Relaxed point defects in Ti2SiC (P63/mmc)

Each is one defect in a periodic cell, named by the atoms that it adds and removes. Nearby atoms may have rearranged, and its site needn't be the most stable one. Unless it was free, the lattice is the bulk crystal's, which may come from another functional.

Te in place of one C atom (C23Si24TeTi48), relaxed in r2SCAN:
96
Lattice="-9.1368 -5.2751 0 9.1368 -5.2751 0 0 0 12.8047" pbc="T T T"
C -4.566 -7.911 0
C -1.539 -7.879 0
C 1.544 -7.879 0.001
Te -9.133 -5.273 0.002
C -6.051 -5.274 0.001
C -3.043 -5.274 0.001
C 0.002 -5.274 0
C 3.048 -5.274 0.001
C 6.055 -5.274 0.001
C -1.539 -2.669 0.001
C 1.544 -2.669 0
C -4.566 -2.636 0.002
Ti -6.075 -7.04 1.166
Ti -3.066 -7 1.178
Ti 0.002 -7.016 1.166
Ti 3.071 -7 1.18
Ti -4.527 -4.391 1.18
Ti -1.536 -4.431 1.18
Ti 1.541 -4.431 1.178
Ti 4.531 -4.39 1.18
Ti -3.057 -1.765 1.167
Ti -1.763 -9.53 1.373
Ti -7.37 -4.255 1.376
Ti 0.002 -2.037 1.373
Si 0.001 -8.731 3.233
Si -3.282 -8.647 3.242
Si -7.56 -6.184 3.233
Si -4.591 -6.169 3.21
Si -1.496 -6.169 3.21
Si 1.499 -6.167 3.21
Si 4.596 -6.166 3.209
Si 0.007 -3.794 3.242
Si -3.042 -3.487 3.209
Si 3.046 -3.487 3.21
Si -5.842 -3.373 3.241
Si -1.572 -0.908 3.233
Ti -1.533 -9.662 5.207
Ti -6.085 -7.035 5.248
Ti -3.048 -7.02 5.242
Ti 0.002 -7.028 5.248
Ti 3.053 -7.02 5.24
Ti -7.6 -4.388 5.205
Ti -4.553 -4.397 5.24
Ti -1.528 -4.405 5.24
Ti 1.534 -4.405 5.242
Ti 4.558 -4.396 5.24
Ti -3.047 -1.759 5.246
Ti 0.003 -1.771 5.207
C -4.566 -7.911 6.404
C -1.519 -7.914 6.405
C 1.524 -7.914 6.402
C -9.134 -5.274 6.402
C -6.092 -5.274 6.402
C -3.043 -5.273 6.404
C 0.002 -5.274 6.404
C 3.049 -5.273 6.404
C 6.096 -5.274 6.403
C -4.566 -2.636 6.403
C -1.519 -2.634 6.403
C 1.524 -2.634 6.405
Ti -3.047 -8.789 7.56
Ti 0.003 -8.777 7.6
Ti -7.6 -6.159 7.6
Ti -4.553 -6.15 7.566
Ti 4.558 -6.151 7.566
Ti -1.528 -6.143 7.568
Ti 1.534 -6.143 7.566
Ti -6.085 -3.513 7.559
Ti -3.048 -3.527 7.566
Ti 0.002 -3.519 7.56
Ti 3.053 -3.527 7.568
Ti -1.532 -0.885 7.599
Si -1.567 -9.642 9.573
Si -5.843 -7.169 9.565
Si -3.046 -7.062 9.597
Si 3.05 -7.062 9.597
Si 0.007 -6.751 9.565
Si -7.563 -4.366 9.574
Si -4.59 -4.378 9.597
Si -1.495 -4.381 9.597
Si 1.498 -4.382 9.597
Si 4.596 -4.38 9.597
Si -3.284 -1.896 9.565
Si 0.003 -1.811 9.573
Ti 0.002 -8.511 11.433
Ti -7.37 -6.293 11.433
Ti -1.762 -1.018 11.435
Ti -3.057 -8.782 11.639
Ti -4.527 -6.156 11.628
Ti 4.531 -6.157 11.628
Ti -1.536 -6.117 11.626
Ti 1.542 -6.117 11.628
Ti -6.075 -3.507 11.641
Ti -3.067 -3.547 11.628
Ti 0.003 -3.532 11.639
Ti 3.071 -3.547 11.626
